Relaxed point defects in CuTiPS5 (P-1)

Each is one defect in a periodic cell, named by the atoms that it adds and removes. Nearby atoms may have rearranged, and its site needn't be the most stable one. Unless it was free, the lattice is the bulk crystal's, which may come from another functional.

One interstitial Ti atom (Cu12P12S60Ti13, charge +4), loosely relaxed in r2SCAN+rVV10:
97
Lattice="-8.5299 -6.6875 -0.0383 -3.8246 13.3517 0.0709 -5.4028 3.6549 -14.2865" pbc="T T T"
Ti -11.274 0.451 -14.28
Ti -11.854 13.789 -14.211
S -13.281 4.723 -13.196
S -6.151 4.762 -13.235
S -8.415 11.513 -13.182
S -15.278 11.587 -13.18
S -11.64 11.586 -13.157
S -9.978 4.579 -13.132
S -15.034 7.989 -12.872
S -8.135 7.83 -12.806
S -9.645 1.452 -12.74
S -13.186 0.9 -12.624
S -11.574 7.476 -12.597
S -9.971 14.298 -12.55
Cu -8.081 5.619 -12.259
P -13.103 -1.12 -12.154
Cu -9.639 -0.745 -12.233
P -11.659 5.488 -12.25
Cu -15.118 5.831 -12.236
P -10.005 12.277 -12.062
Ti -9.66 3.431 -10.901
S -11.501 4.88 -10.259
S -13.09 -1.615 -10.245
S -9.659 -1.393 -10.087
S -8.001 5.027 -10.095
S -10.04 11.799 -10.15
S -6.531 11.885 -10.044
S -11.216 1.715 -9.66
S -8.09 1.741 -9.679
S -9.806 8.052 -9.555
S -6.577 8.163 -9.603
S -13.383 8.148 -9.521
S -8.053 14.992 -9.534
P -9.648 0.355 -9.245
P -15.046 6.947 -9.183
Cu -13.18 0.341 -9.108
Cu -6.107 0.426 -9.123
P -8.16 6.94 -9.117
Cu -11.614 6.81 -8.912
S -13.194 3.507 -7.554
S -6.149 3.576 -7.528
S -11.568 10.056 -7.471
S -9.644 0.185 -7.213
Ti -4.58 1.861 -7.173
S -11.198 -3.146 -7.148
Ti -11.566 1.894 -7.089
Ti -7.752 1.947 -7.106
S -9.696 3.632 -7.107
S -8.067 6.651 -7.108
Ti -6.206 8.49 -7.12
S -8.145 10.142 -7.087
S -6.57 13.401 -7.095
Ti -13.187 8.403 -7.046
Ti -10.023 8.391 -7.021
S -6.253 0.205 -6.883
S -4.546 6.838 -6.827
S -11.598 6.718 -6.651
Cu -6.163 3.337 -5.264
Cu -11.574 9.898 -5.192
Cu -4.653 10.002 -5.238
P -2.703 3.29 -5.06
P -9.67 3.379 -5.049
P -8.111 9.931 -5.026
S -9.641 -4.689 -4.708
S -4.332 2.013 -4.737
S -11.29 2.081 -4.713
S -8.052 2.091 -4.725
S -6.469 8.668 -4.703
S -9.704 8.63 -4.625
S -11.231 -1.638 -4.229
S -9.649 5.118 -4.167
S -8.102 11.696 -4.176
S -7.772 -1.455 -4.13
S -13.165 5.265 -4.084
S -6.155 5.268 -4.047
P -7.757 -1.878 -2.213
P -6.18 4.768 -2.151
P -4.609 11.517 -2.13
Cu -4.273 -2.087 -2.034
Cu -9.648 4.515 -2.012
Cu -2.696 4.498 -2.019
S -7.691 -3.877 -1.652
S -6.176 2.745 -1.65
S -4.648 9.512 -1.584
S -9.684 2.342 -1.409
S -2.698 2.33 -1.394
S -8.084 9.133 -1.263
S -9.394 -1.175 -1.085
S -6.156 -1.059 -1.135
S -2.402 -1.059 -1.103
S -11.504 5.562 -1.089
S -7.784 5.509 -1.035
S -4.537 5.516 -1.046
Ti -4.273 3.381 -0.065
Ti -8.109 3.32 -0.022
Ti -1.088 3.323 0.002
Ti -11.26 3.38 0.007

One interstitial Ti atom (Cu12P12S60Ti13, charge +3, atomic moments summing to 0.9 μB), loosely relaxed in r2SCAN+rVV10:
97
Lattice="-8.5299 -6.6875 -0.0383 -3.8246 13.3517 0.0709 -5.4028 3.6549 -14.2865" pbc="T T T"
Ti -11.27 0.435 -14.279
Ti -11.865 13.779 -14.207
S -13.275 4.764 -13.205
S -6.155 4.764 -13.225
S -8.41 11.519 -13.183
S -15.282 11.57 -13.186
S -11.636 11.572 -13.16
S -9.991 4.639 -13.113
S -15.047 8.006 -12.877
S -9.659 1.434 -12.762
S -8.128 7.861 -12.815
S -13.183 0.89 -12.623
S -11.588 7.533 -12.617
S -9.979 14.291 -12.55
Cu -8.066 5.658 -12.253
Cu -9.64 -0.76 -12.243
P -11.666 5.541 -12.219
Cu -15.113 5.847 -12.241
P -13.098 -1.13 -12.149
P -10.006 12.27 -12.059
Ti -9.702 3.401 -10.875
S -11.571 4.915 -10.266
S -13.061 -1.624 -10.243
S -10.026 11.786 -10.151
S -9.631 -1.401 -10.093
S -7.968 5.06 -10.086
S -6.547 11.907 -10.048
S -8.047 1.719 -9.654
S -11.228 1.674 -9.649
S -9.792 8.079 -9.551
S -6.568 8.168 -9.598
S -13.393 8.179 -9.522
S -8.063 15 -9.526
P -9.627 0.351 -9.256
P -15.047 6.964 -9.186
Cu -13.188 0.327 -9.096
Cu -6.091 0.405 -9.098
P -8.157 6.926 -9.137
Cu -11.617 6.841 -8.922
S -13.193 3.498 -7.559
S -6.144 3.566 -7.52
S -11.568 10.067 -7.469
S -9.636 0.173 -7.219
Ti -4.578 1.852 -7.166
S -11.202 -3.145 -7.142
Ti -11.57 1.876 -7.109
Ti -7.738 1.923 -7.115
S -9.691 3.611 -7.117
S -8.076 6.66 -7.114
Ti -13.182 8.411 -7.056
Ti -6.208 8.479 -7.128
S -8.141 10.147 -7.089
S -6.562 13.404 -7.099
Ti -10.02 8.391 -7.042
S -6.233 0.189 -6.854
S -4.554 6.827 -6.813
S -11.6 6.723 -6.663
Cu -6.163 3.329 -5.258
Cu -11.575 9.898 -5.193
Cu -4.654 9.997 -5.242
P -2.703 3.287 -5.055
P -9.671 3.365 -5.061
P -8.111 9.927 -5.03
S -9.639 -4.691 -4.711
S -4.328 2.009 -4.727
S -11.292 2.071 -4.724
S -8.054 2.082 -4.727
S -6.471 8.667 -4.704
S -9.704 8.629 -4.633
S -11.23 -1.643 -4.223
S -9.653 5.106 -4.18
S -8.103 11.691 -4.177
S -7.769 -1.459 -4.122
S -13.165 5.26 -4.084
S -6.154 5.265 -4.048
P -7.759 -1.884 -2.205
P -6.178 4.77 -2.15
P -4.614 11.513 -2.13
Cu -4.276 -2.093 -2.037
Cu -9.654 4.519 -2.022
Cu -2.697 4.493 -2.013
S -7.7 -3.883 -1.651
S -6.181 2.751 -1.65
S -4.649 9.509 -1.586
S -9.686 2.35 -1.41
S -2.701 2.325 -1.386
S -8.084 9.122 -1.275
S -9.394 -1.177 -1.08
S -6.156 -1.068 -1.129
S -2.408 -1.067 -1.102
S -7.79 5.521 -1.051
S -11.51 5.564 -1.095
S -4.539 5.513 -1.045
Ti -8.109 3.337 -0.022
Ti -1.091 3.316 0.009
Ti -11.26 3.382 0.004
Ti -4.275 3.369 -0.04

One interstitial P atom (Cu12P13S60Ti12, charge +3), loosely relaxed in r2SCAN+rVV10:
97
Lattice="-8.5299 -6.6875 -0.0383 -3.8246 13.3517 0.0709 -5.4028 3.6549 -14.2865" pbc="T T T"
S -13.192 4.743 -13.172
S -9.953 4.755 -13.225
S -8.382 11.45 -13.17
S -6.236 4.671 -13.141
S -15.31 11.409 -13.136
S -11.625 11.437 -13.148
S -9.673 1.28 -12.903
S -15.051 7.936 -12.872
S -8.073 7.911 -12.848
S -13.149 0.818 -12.611
S -11.56 7.505 -12.603
S -10.006 14.193 -12.567
P -13.132 -1.18 -12.284
Cu -8.094 5.729 -12.263
Cu -15.058 5.772 -12.249
Cu -13.454 12.475 -12.196
P -11.564 5.493 -12.109
P -10.002 12.181 -12.066
S -11.497 5.02 -10.189
S -9.78 -1.458 -10.1
S -4.565 5.122 -10.071
S -8.119 5.248 -10.053
S -10.032 11.701 -10.149
S -6.51 11.887 -10.041
P -6.374 3.966 -9.856
S -8.094 1.532 -9.651
S -11.296 1.623 -9.568
S -13.423 8.264 -9.582
S -8.123 14.907 -9.596
S -9.696 8.212 -9.542
S -6.449 8.291 -9.529
P -9.732 0.3 -9.23
P -15.015 6.96 -9.243
Cu -6.178 0.327 -9.077
Cu -13.122 0.387 -8.953
Cu -11.605 6.966 -8.992
P -8.05 7.132 -9.047
S -6.204 3.609 -7.707
S -13.151 3.534 -7.492
S -11.56 10.175 -7.481
Ti -4.533 1.774 -7.254
S -11.233 -3.105 -7.219
S -9.663 0.094 -7.172
Ti -7.835 1.761 -7.219
S -9.685 3.58 -7.156
Ti -11.561 1.869 -7.112
S -8.049 6.754 -7.058
Ti -13.157 8.506 -7.141
S -8.115 10.223 -7.057
S -6.539 13.453 -7.141
Ti -10.017 8.489 -7.049
Ti -6.177 8.551 -7.015
S -6.184 0.182 -6.811
S -11.595 6.807 -6.728
S -4.597 6.858 -6.665
Cu -6.189 3.379 -5.16
Cu -11.588 9.972 -5.206
Cu -4.619 10.015 -5.186
P -9.669 3.379 -5.094
P -2.698 3.362 -5.122
P -8.116 10.007 -5.002
S -4.361 2.098 -4.858
S -9.664 -4.642 -4.788
S -8.014 2.107 -4.832
S -11.242 2.07 -4.702
S -9.723 8.703 -4.646
S -6.484 8.747 -4.63
S -11.229 -1.606 -4.232
S -9.636 5.105 -4.188
S -7.77 -1.425 -4.085
S -13.147 5.28 -4.052
S -8.111 11.76 -4.14
S -6.166 5.326 -4.015
P -7.753 -1.923 -2.182
P -6.176 4.79 -2.113
P -4.609 11.46 -2.108
Cu -4.268 -2.181 -2.044
Cu -9.65 4.486 -2.019
Cu -2.697 4.479 -2.022
S -7.745 -3.94 -1.681
S -6.167 2.767 -1.671
S -4.611 9.443 -1.622
S -9.651 2.311 -1.407
S -2.697 2.308 -1.395
S -8.088 8.995 -1.358
S -9.384 -1.206 -1.066
S -6.132 -1.172 -1.093
S -2.41 -1.175 -1.066
S -11.512 5.505 -1.065
S -7.805 5.492 -1.017
S -4.538 5.515 -1.042
Ti -5.826 -3.348 -0.045
Ti -11.243 3.304 0.003
Ti -8.07 3.279 0.012
Ti -4.299 3.321 0.013
Ti -1.122 3.298 -0.019
Ti -6.479 9.979 0.053

One interstitial P atom (Cu12P13S60Ti12, charge +2, atomic moments summing to 0.8 μB), loosely relaxed in r2SCAN+rVV10:
97
Lattice="-8.5299 -6.6875 -0.0383 -3.8246 13.3517 0.0709 -5.4028 3.6549 -14.2865" pbc="T T T"
S -13.192 4.744 -13.176
S -9.953 4.757 -13.227
S -11.627 11.434 -13.157
S -8.379 11.446 -13.181
S -6.234 4.679 -13.14
S -15.313 11.413 -13.139
S -9.671 1.276 -12.905
S -15.052 7.933 -12.873
S -8.075 7.914 -12.852
S -13.148 0.825 -12.618
S -11.562 7.504 -12.606
S -10.005 14.183 -12.575
P -13.13 -1.173 -12.276
Cu -8.095 5.735 -12.265
Cu -15.059 5.77 -12.247
Cu -13.453 12.474 -12.193
P -11.566 5.493 -12.108
P -10.001 12.168 -12.071
S -11.503 5.022 -10.19
S -10.032 11.682 -10.164
S -9.776 -1.446 -10.096
S -4.56 5.139 -10.078
S -8.121 5.263 -10.056
S -6.513 11.899 -10.037
P -6.375 3.988 -9.839
S -8.077 1.53 -9.664
S -11.28 1.626 -9.564
S -13.434 8.265 -9.579
S -8.137 14.904 -9.605
S -9.7 8.215 -9.544
S -6.45 8.299 -9.528
P -9.706 0.311 -9.208
P -15.037 6.972 -9.22
Cu -6.177 0.306 -9.089
Cu -13.114 0.4 -8.955
Cu -11.611 6.97 -8.991
P -8.052 7.14 -9.041
S -6.198 3.655 -7.698
S -13.151 3.523 -7.493
S -11.564 10.168 -7.482
S -11.218 -3.111 -7.214
S -9.65 0.094 -7.164
Ti -7.736 1.788 -7.223
Ti -4.629 1.793 -7.249
S -9.702 3.58 -7.151
Ti -11.531 1.861 -7.111
S -8.05 6.751 -7.06
Ti -13.191 8.503 -7.136
Ti -10.037 8.494 -7.053
S -8.115 10.213 -7.058
S -6.543 13.447 -7.133
Ti -6.165 8.547 -7.014
S -6.187 0.092 -6.829
S -11.595 6.809 -6.728
S -4.596 6.856 -6.67
Cu -6.186 3.398 -5.157
Cu -11.596 9.969 -5.208
Cu -4.612 10.005 -5.189
P -2.714 3.349 -5.126
P -9.655 3.365 -5.1
P -8.118 10 -5.008
S -9.668 -4.643 -4.781
S -8.002 2.116 -4.815
S -4.371 2.104 -4.833
S -11.237 2.063 -4.698
S -9.726 8.702 -4.645
S -6.485 8.744 -4.628
S -11.226 -1.613 -4.234
S -9.64 5.096 -4.19
S -7.762 -1.427 -4.085
S -13.147 5.273 -4.054
S -8.109 11.754 -4.142
S -6.166 5.353 -4.008
P -7.753 -1.924 -2.186
P -6.178 4.801 -2.119
P -4.609 11.457 -2.113
Cu -4.268 -2.184 -2.046
Cu -9.65 4.485 -2.021
Cu -2.697 4.477 -2.025
S -7.745 -3.941 -1.679
S -6.168 2.775 -1.671
S -4.612 9.44 -1.624
S -9.649 2.31 -1.41
S -2.697 2.309 -1.395
S -8.09 8.993 -1.36
S -9.383 -1.207 -1.067
S -6.133 -1.175 -1.092
S -2.409 -1.179 -1.067
S -11.514 5.5 -1.064
S -7.807 5.491 -1.011
S -4.539 5.515 -1.038
Ti -5.826 -3.35 -0.045
Ti -11.242 3.3 0.001
Ti -8.07 3.278 0.01
Ti -4.301 3.322 0.009
Ti -1.121 3.3 -0.02
Ti -6.479 9.975 0.052

S in place of one Cu atom (Cu11P12S61Ti12, charge +3), loosely relaxed in r2SCAN+rVV10:
96
Lattice="-8.5299 -6.6875 -0.0383 -3.8246 13.3517 0.0709 -5.4028 3.6549 -14.2865" pbc="T T T"
Ti -16.65 6.963 -14.26
Ti -13.478 6.957 -14.266
Ti -11.874 13.621 -14.214
S -6.285 4.701 -13.195
S -13.202 4.762 -13.173
S -9.965 4.788 -13.203
S -15.324 11.392 -13.137
S -11.628 11.434 -13.106
S -8.379 11.455 -13.134
S -9.67 1.282 -12.903
S -15.063 7.955 -12.856
S -8.097 7.962 -12.867
S -13.157 0.798 -12.567
S -11.586 7.538 -12.595
S -10.012 14.196 -12.548
P -13.172 -1.212 -12.322
Cu -15.059 5.792 -12.231
Cu -8.133 5.8 -12.243
Cu -13.469 12.481 -12.183
P -11.585 5.527 -12.109
P -9.998 12.185 -12.036
S -4.762 4.944 -10.154
S -11.579 5.069 -10.181
S -9.768 -1.324 -10.066
S -8.066 5.309 -10.058
S -10.024 11.707 -10.113
S -6.497 11.944 -10.023
S -7.901 1.612 -9.562
S -10.967 1.924 -9.611
S -6.713 8.488 -9.597
S -13.14 0.179 -9.521
S -13.454 8.312 -9.514
S -9.797 8.285 -9.529
S -8.134 14.949 -9.467
P -9.569 0.435 -9.219
P -15.037 7.007 -9.168
P -8.185 7.061 -9.177
Cu -6.118 0.283 -8.989
Cu -11.634 6.994 -8.975
S -13.146 3.587 -7.572
S -6.145 3.503 -7.472
S -4.588 6.759 -7.408
S -11.591 10.183 -7.438
S -9.654 0.183 -7.176
Ti -11.417 2.054 -7.218
S -11.235 -3.131 -7.111
Ti -7.702 1.81 -7.097
Ti -4.562 1.807 -7.087
S -9.593 3.652 -7.101
S -8.072 6.839 -7.135
Ti -13.186 8.502 -7.06
Ti -10.048 8.487 -7.058
Ti -6.291 8.704 -7.142
S -8.15 10.292 -7.072
S -6.508 13.43 -7.079
S -6.167 0.124 -6.72
S -11.583 6.801 -6.71
Cu -4.608 9.954 -5.278
Cu -6.174 3.3 -5.208
Cu -11.59 9.967 -5.172
P -9.639 3.332 -5.05
P -2.703 3.317 -5.019
P -8.119 9.988 -5.02
S -11.284 2.001 -4.808
S -6.452 8.682 -4.76
S -9.624 -4.654 -4.703
S -8.057 2.041 -4.682
S -4.308 2.027 -4.66
S -9.697 8.693 -4.64
S -11.225 -1.6 -4.216
S -9.689 5.061 -4.151
S -7.732 -1.427 -4.069
S -13.151 5.202 -4.072
S -6.198 5.27 -4.06
S -8.061 11.72 -4.123
P -7.747 -1.915 -2.162
P -6.187 4.789 -2.145
P -4.611 11.415 -2.117
Cu -4.263 -2.199 -2.033
Cu -9.658 4.478 -1.993
Cu -2.708 4.512 -2.01
S -7.75 -3.929 -1.651
S -6.181 2.774 -1.649
S -4.613 9.406 -1.61
S -9.663 2.308 -1.379
S -2.723 2.337 -1.398
S -8.086 8.981 -1.34
S -9.38 -1.189 -1.06
S -6.117 -1.177 -1.078
S -2.404 -1.195 -1.079
S -11.529 5.492 -1.071
S -4.567 5.535 -1.056
S -7.814 5.5 -1.036
Ti -5.82 -3.358 -0.036
Ti -4.323 3.344 0.018
Ti -1.159 3.313 -0.018

S in place of one Cu atom (Cu11P12S61Ti12, charge +2, atomic moments summing to 0.7 μB), loosely relaxed in r2SCAN+rVV10:
96
Lattice="-8.5299 -6.6875 -0.0383 -3.8246 13.3517 0.0709 -5.4028 3.6549 -14.2865" pbc="T T T"
Ti -16.653 6.957 -14.252
Ti -13.481 6.951 -14.255
Ti -9.718 6.991 -14.263
Ti -11.886 13.615 -14.219
S -6.289 4.674 -13.212
S -13.197 4.764 -13.157
S -9.966 4.79 -13.19
S -15.311 11.368 -13.183
S -11.63 11.431 -13.111
S -8.386 11.456 -13.125
S -9.679 1.272 -12.905
S -8.088 7.956 -12.869
S -15.068 7.95 -12.847
S -11.584 7.543 -12.596
S -10.022 14.195 -12.552
S -13.151 0.734 -12.545
P -13.161 -1.285 -12.31
Cu -15.059 5.789 -12.22
Cu -8.118 5.796 -12.248
Cu -13.48 12.469 -12.195
P -11.582 5.537 -12.089
P -10.011 12.187 -12.027
S -4.692 4.773 -10.206
S -11.566 5.093 -10.166
S -9.759 -1.285 -10.075
S -8.037 5.383 -10.055
S -10.045 11.721 -10.11
S -6.52 11.948 -10.008
S -7.896 1.655 -9.567
S -10.995 1.955 -9.61
S -6.712 8.594 -9.581
S -13.043 0.017 -9.499
S -13.457 8.318 -9.508
S -9.826 8.329 -9.531
S -8.134 14.939 -9.46
P -9.573 0.484 -9.236
P -15.034 7.006 -9.158
P -8.16 7.151 -9.205
Cu -6.13 0.303 -8.98
Cu -11.626 7.023 -8.961
S -13.137 3.608 -7.579
S -6.138 3.516 -7.471
S -4.591 6.746 -7.387
S -11.605 10.202 -7.43
Ti -11.439 2.044 -7.252
S -9.646 0.197 -7.199
S -8.071 6.878 -7.164
Ti -6.3 8.729 -7.209
S -11.237 -3.132 -7.109
Ti -7.705 1.828 -7.108
Ti -4.569 1.808 -7.088
S -9.596 3.651 -7.1
Ti -13.18 8.504 -7.06
Ti -10.046 8.508 -7.08
S -8.165 10.316 -7.066
S -6.506 13.437 -7.069
S -6.173 0.134 -6.714
S -11.58 6.815 -6.699
Cu -4.608 9.952 -5.288
Cu -6.173 3.3 -5.209
Cu -11.59 9.968 -5.17
P -9.647 3.325 -5.055
P -2.706 3.316 -5.018
P -8.112 9.989 -5.021
S -11.287 1.997 -4.819
S -6.456 8.686 -4.783
S -9.628 -4.652 -4.699
S -8.059 2.039 -4.687
S -4.31 2.025 -4.659
S -9.696 8.697 -4.648
S -11.23 -1.603 -4.213
S -7.739 -1.427 -4.059
S -9.69 5.051 -4.148
S -13.148 5.201 -4.067
S -6.2 5.267 -4.052
S -8.061 11.72 -4.117
P -7.752 -1.92 -2.157
P -6.19 4.781 -2.141
P -4.616 11.413 -2.117
Cu -4.272 -2.205 -2.029
Cu -9.663 4.469 -1.989
Cu -2.706 4.504 -2.006
S -7.752 -3.936 -1.654
S -6.185 2.767 -1.642
S -4.615 9.404 -1.607
S -9.665 2.3 -1.371
S -2.722 2.329 -1.396
S -8.089 8.976 -1.35
S -6.126 -1.189 -1.064
S -2.411 -1.203 -1.077
S -11.533 5.483 -1.065
S -4.567 5.525 -1.052
S -9.378 -1.203 -1.042
S -7.816 5.492 -1.029
Ti -5.83 -3.377 -0.034
Ti -1.147 3.29 -0.006

Cu in place of one S atom (Cu13P12S59Ti12, charge +1), relaxed in r2SCAN+rVV10:
96
Lattice="-8.5299 -6.6875 -0.0383 -3.8246 13.3517 0.0709 -5.4028 3.6549 -14.2865" pbc="T T T"
Ti -11.326 0.227 -14.191
Ti -6.526 6.921 -14.243
Ti -11.95 13.59 -14.194
S -13.216 4.748 -13.194
S -6.288 4.716 -13.16
S -9.982 4.756 -13.248
S -8.4 11.448 -13.164
S -11.651 11.413 -13.088
S -15.06 7.943 -12.917
S -8.144 7.94 -12.883
S -15.441 11.416 -12.949
S -9.699 1.241 -12.847
S -11.594 7.508 -12.652
S -13.231 0.792 -12.559
S -10.022 14.186 -12.581
Cu -15.07 5.789 -12.27
Cu -8.161 5.768 -12.289
P -11.583 5.505 -12.135
Cu -13.525 12.43 -12.133
P -10.013 12.186 -12.049
P -13.301 -1.223 -11.933
S -11.509 5.054 -10.212
S -15.024 5.273 -10.088
S -8.007 5.267 -10.098
S -9.992 11.754 -10.123
S -9.751 -1.444 -10.02
Cu -5.708 4.936 -9.861
S -8.042 1.612 -9.679
S -11.262 1.599 -9.593
S -13.374 8.319 -9.595
S -9.657 8.258 -9.55
S -6.419 8.278 -9.553
S -8.071 15.022 -9.616
P -14.998 7.046 -9.267
P -9.645 0.344 -9.22
P -8.04 7.051 -9.158
Cu -6.127 0.407 -9.099
Cu -11.553 7.011 -9.023
Cu -13.105 0.478 -8.92
S -6.048 3.656 -7.783
S -13.122 3.525 -7.501
S -11.504 10.195 -7.477
Ti -7.706 1.965 -7.274
S -11.149 -3.046 -7.2
S -9.554 0.206 -7.165
Ti -4.508 1.903 -7.25
S -9.653 3.65 -7.183
S -6.503 13.517 -7.171
Ti -11.505 1.875 -7.112
S -8.025 6.766 -7.125
Ti -13.117 8.531 -7.146
Ti -9.968 8.489 -7.09
Ti -6.166 8.537 -7.033
S -8.071 10.239 -7.043
S -6.139 0.283 -6.835
S -11.561 6.821 -6.756
S -4.547 6.865 -6.67
Cu -6.106 3.492 -5.445
Cu -11.544 9.969 -5.208
Cu -4.581 9.998 -5.197
P -9.608 3.416 -5.124
P -2.656 3.38 -5.111
P -8.09 9.988 -4.99
S -7.932 2.196 -4.859
S -9.618 -4.633 -4.79
S -4.317 2.142 -4.833
S -11.174 2.089 -4.72
S -9.685 8.676 -4.664
S -6.455 8.725 -4.641
S -11.169 -1.584 -4.227
S -9.651 5.135 -4.199
S -6.149 5.33 -4.081
S -8.114 11.717 -4.084
S -7.727 -1.445 -4.048
S -13.172 5.249 -4.037
P -6.18 4.77 -2.186
P -7.756 -1.95 -2.143
P -4.653 11.423 -2.092
Cu -4.314 -2.252 -1.984
Cu -9.678 4.48 -2.042
Cu -2.697 4.472 -2.03
S -6.188 2.749 -1.721
S -7.767 -3.967 -1.638
S -4.651 9.409 -1.609
S -9.68 2.302 -1.435
S -2.7 2.303 -1.415
S -8.162 8.932 -1.267
S -9.387 -1.223 -1.054
S -11.55 5.484 -1.066
S -7.808 5.477 -1.076
S -4.562 5.501 -1.091
S -6.155 -1.229 -1.02
S -2.455 -1.221 -1.046
Ti -11.26 3.289 -0.011
Ti -8.077 3.272 -0.032
Ti -4.301 3.301 -0.034

Cu in place of one S atom (Cu13P12S59Ti12, charge +3), loosely relaxed in r2SCAN+rVV10:
96
Lattice="-8.5299 -6.6875 -0.0383 -3.8246 13.3517 0.0709 -5.4028 3.6549 -14.2865" pbc="T T T"
Ti -9.679 6.953 -14.257
Ti -13.461 6.895 -14.229
Ti -16.649 6.965 -14.231
S -15.267 11.5 -13.369
S -13.203 4.656 -13.163
S -9.874 4.705 -13.225
S -11.678 11.5 -13.182
S -6.138 4.802 -13.051
S -8.451 11.473 -13.102
S -9.679 1.368 -13.014
S -8.072 7.958 -12.863
S -15.03 7.907 -12.819
S -13.073 0.982 -12.73
S -10.034 14.249 -12.569
S -11.549 7.377 -12.518
P -12.97 -1.008 -12.396
Cu -13.519 12.544 -12.334
P -11.532 5.349 -12.154
Cu -15.071 5.738 -12.203
Cu -8.084 5.804 -12.218
P -10.095 12.24 -12.053
S -10.366 -0.99 -10.269
S -12.427 -1.358 -10.233
S -11.515 4.877 -10.17
S -7.914 5.212 -10.058
S -10.305 11.777 -10.139
S -6.609 11.846 -10
S -8.155 1.737 -9.658
S -9.723 8.159 -9.554
S -13.432 8.155 -9.55
S -6.486 8.274 -9.54
S -8.149 14.922 -9.513
Cu -11.42 2.777 -9.266
P -10.021 0.976 -9.205
P -15.079 6.926 -9.188
P -8.08 6.964 -9.176
Cu -6.241 0.375 -9.072
Cu -11.572 6.869 -8.965
Cu -4.871 6.846 -8.909
S -12.994 3.33 -7.585
S -6.163 3.512 -7.513
S -11.586 10.095 -7.528
S -9.701 0.125 -7.328
S -11.237 -3.183 -7.161
Ti -7.763 1.879 -7.155
Ti -4.606 1.773 -7.148
S -9.701 3.541 -7.05
S -8.058 6.722 -7.126
Ti -13.171 8.414 -7.106
Ti -10.004 8.437 -7.104
Ti -6.202 8.449 -7.083
S -8.068 10.174 -7.137
S -6.551 13.391 -7.097
S -6.269 0.14 -6.823
Ti -11.515 1.665 -6.797
S -4.597 6.712 -6.712
S -11.563 6.751 -6.703
Cu -11.593 9.93 -5.259
Cu -6.165 3.292 -5.241
Cu -4.583 9.993 -5.196
P -2.707 3.265 -5.071
P -8.093 10.007 -5.082
P -9.618 3.325 -4.985
S -9.624 -4.692 -4.754
S -8.034 2.013 -4.713
S -4.322 1.982 -4.719
S -9.685 8.716 -4.687
S -6.454 8.746 -4.701
S -11.274 2.057 -4.532
S -8.057 11.782 -4.259
S -11.25 -1.67 -4.233
S -7.785 -1.431 -4.205
S -9.607 5.068 -4.119
S -13.084 5.26 -4.075
S -6.189 5.23 -4.019
P -7.771 -1.872 -2.291
Cu -4.225 -2.089 -2.155
P -6.175 4.735 -2.113
P -4.563 11.468 -2.123
Cu -9.63 4.454 -1.957
Cu -2.703 4.475 -2.02
S -7.742 -3.878 -1.752
S -6.162 2.718 -1.619
S -4.587 9.458 -1.615
S -8.034 9.091 -1.475
S -2.66 2.314 -1.373
S -6.129 -1.08 -1.252
S -9.664 2.282 -1.34
S -9.388 -1.162 -1.142
S -2.368 -1.112 -1.133
S -7.786 5.445 -0.976
S -11.484 5.507 -1.048
S -4.551 5.481 -1.03
Ti -5.806 -3.24 -0.224
Ti -1.099 3.362 -0.019
Ti -6.468 10.063 -0.005

Cu in place of one S atom (Cu13P12S59Ti12, charge +2, atomic moments summing to 0.8 μB), loosely relaxed in r2SCAN+rVV10:
96
Lattice="-8.5299 -6.6875 -0.0383 -3.8246 13.3517 0.0709 -5.4028 3.6549 -14.2865" pbc="T T T"
Ti -9.67 6.951 -14.258
Ti -13.461 6.902 -14.228
Ti -16.654 6.97 -14.232
S -15.272 11.493 -13.374
S -13.2 4.659 -13.167
S -9.876 4.704 -13.226
S -11.674 11.497 -13.179
S -6.142 4.799 -13.058
S -8.45 11.475 -13.105
S -9.682 1.352 -12.996
S -8.071 7.954 -12.859
S -15.031 7.911 -12.817
S -13.078 0.972 -12.721
S -10.027 14.252 -12.567
S -11.549 7.383 -12.521
P -12.971 -1.021 -12.389
Cu -13.52 12.523 -12.322
P -11.532 5.357 -12.154
Cu -15.068 5.74 -12.208
Cu -8.084 5.8 -12.215
P -10.092 12.244 -12.052
S -10.368 -1.06 -10.263
S -12.431 -1.368 -10.227
S -11.52 4.882 -10.174
S -7.924 5.21 -10.056
S -10.299 11.785 -10.139
S -6.612 11.85 -10.004
S -8.16 1.755 -9.651
S -13.437 8.154 -9.551
S -9.723 8.159 -9.557
S -6.482 8.269 -9.553
S -8.155 14.926 -9.515
Cu -11.422 2.783 -9.289
P -10.035 0.978 -9.211
P -15.087 6.929 -9.188
P -8.075 6.967 -9.175
Cu -6.257 0.389 -9.071
Cu -11.574 6.871 -8.967
Cu -4.865 6.838 -8.912
S -13.002 3.341 -7.595
S -6.161 3.515 -7.516
S -11.591 10.091 -7.53
S -9.673 0.098 -7.352
S -11.235 -3.184 -7.164
Ti -7.786 1.886 -7.152
Ti -4.619 1.781 -7.149
S -8.069 6.723 -7.128
Ti -13.174 8.412 -7.108
Ti -10 8.435 -7.105
Ti -6.17 8.436 -7.086
S -8.076 10.166 -7.134
S -6.557 13.39 -7.1
S -9.689 3.555 -7.026
S -6.271 0.147 -6.823
Ti -11.465 1.68 -6.848
S -4.616 6.721 -6.715
S -11.568 6.75 -6.705
Cu -11.594 9.925 -5.262
Cu -6.161 3.301 -5.245
Cu -4.595 9.987 -5.205
P -2.707 3.266 -5.075
P -8.087 9.996 -5.083
P -9.624 3.343 -4.962
S -9.626 -4.695 -4.756
S -8.024 2.033 -4.705
S -4.322 1.987 -4.719
S -9.69 8.71 -4.69
S -6.462 8.737 -4.693
S -11.263 2.074 -4.55
S -8.068 11.775 -4.258
S -11.242 -1.669 -4.237
S -7.783 -1.435 -4.204
S -9.593 5.093 -4.098
S -13.089 5.26 -4.074
S -6.167 5.237 -4.014
P -7.769 -1.879 -2.291
Cu -4.225 -2.093 -2.152
P -6.17 4.738 -2.112
P -4.567 11.469 -2.129
Cu -2.699 4.472 -2.024
Cu -9.632 4.469 -1.941
S -7.741 -3.883 -1.753
S -6.162 2.723 -1.618
S -4.585 9.46 -1.613
S -8.035 9.089 -1.47
S -2.659 2.311 -1.374
S -9.662 2.292 -1.34
S -6.131 -1.085 -1.249
S -9.384 -1.165 -1.142
S -2.373 -1.116 -1.129
S -11.496 5.51 -1.04
S -7.777 5.45 -0.966
S -4.545 5.481 -1.027
Ti -5.809 -3.243 -0.209
Ti -1.09 3.359 -0.016
Ti -6.475 10.06 -0.001
